Relaxed surfaces of Hf3S6In (P-31m)

Miller indices refer to the conventional cell with roughly a = 6.3 Å, c = 7.5 Å. A slab's termination, or an adsorbate's site, needn't be the most stable one. Unless it was free, the lattice is the bulk crystal's, which may come from another functional.

A (0001) slab (12 Hf, 4 In and 24 S atoms), relaxed in r2SCAN:
40
Lattice="6.2556 0 0 0 10.835 0 0 0 30.6831" pbc="T T F"
In 0.003 0 7.928
S 4.176 3.573 9.919
S 1.015 5.417 9.914
S 4.176 7.262 9.919
S 4.199 0 9.961
S 1.044 1.775 9.96
S 1.044 9.06 9.96
Hf 3.129 5.417 11.289
Hf 3.144 1.814 11.439
Hf 6.246 3.623 11.396
Hf 6.246 7.212 11.396
Hf 3.144 9.021 11.439
Hf 0.002 0 11.521
S 2.116 0 12.923
S 5.216 1.837 12.924
S 2.089 3.64 12.856
S 5.187 5.417 12.857
S 2.089 7.195 12.856
S 5.216 8.998 12.924
In 3.131 5.417 15.17
In 6.252 0 15.513
S 4.196 0 17.826
S 1.039 1.778 17.827
S 4.167 3.58 17.759
S 1.012 5.417 17.76
S 4.167 7.255 17.759
S 1.039 9.057 17.827
Hf 6.24 3.604 19.244
Hf 3.126 5.417 19.162
Hf 6.24 7.231 19.244
Hf 3.138 1.795 19.287
Hf 3.138 9.04 19.287
Hf 6.255 0 19.394
S 2.084 3.642 20.723
S 5.185 5.417 20.722
S 2.084 7.193 20.723
S 2.113 0 20.769
S 5.207 1.845 20.764
S 5.207 8.99 20.764
In 3.124 5.417 22.755

A (0001) slab (6 Hf, 2 In and 12 S atoms), relaxed in r2SCAN with the first 7 atoms held:
20
Lattice="6.2556 0 0 -3.1278 5.4175 0 0 0 28.2391" pbc="T T F"
In 0 0 12.898
S 4.169 0 15.342
S 1.043 1.807 15.342
S -2.085 3.611 15.342
Hf 0 0 16.818
Hf 3.128 1.806 16.818
Hf 0 3.612 16.818
S 4.155 0 7.541
S 1.05 1.819 7.541
S -2.077 3.598 7.541
Hf 0 0 8.93
Hf 3.128 1.806 8.999
Hf 0 3.612 8.999
S 2.072 0 10.469
S -1.036 1.794 10.469
S 2.092 3.623 10.469
S 2.088 0 18.329
S -1.044 1.808 18.329
S 2.084 3.609 18.329
In 0 0 20.309
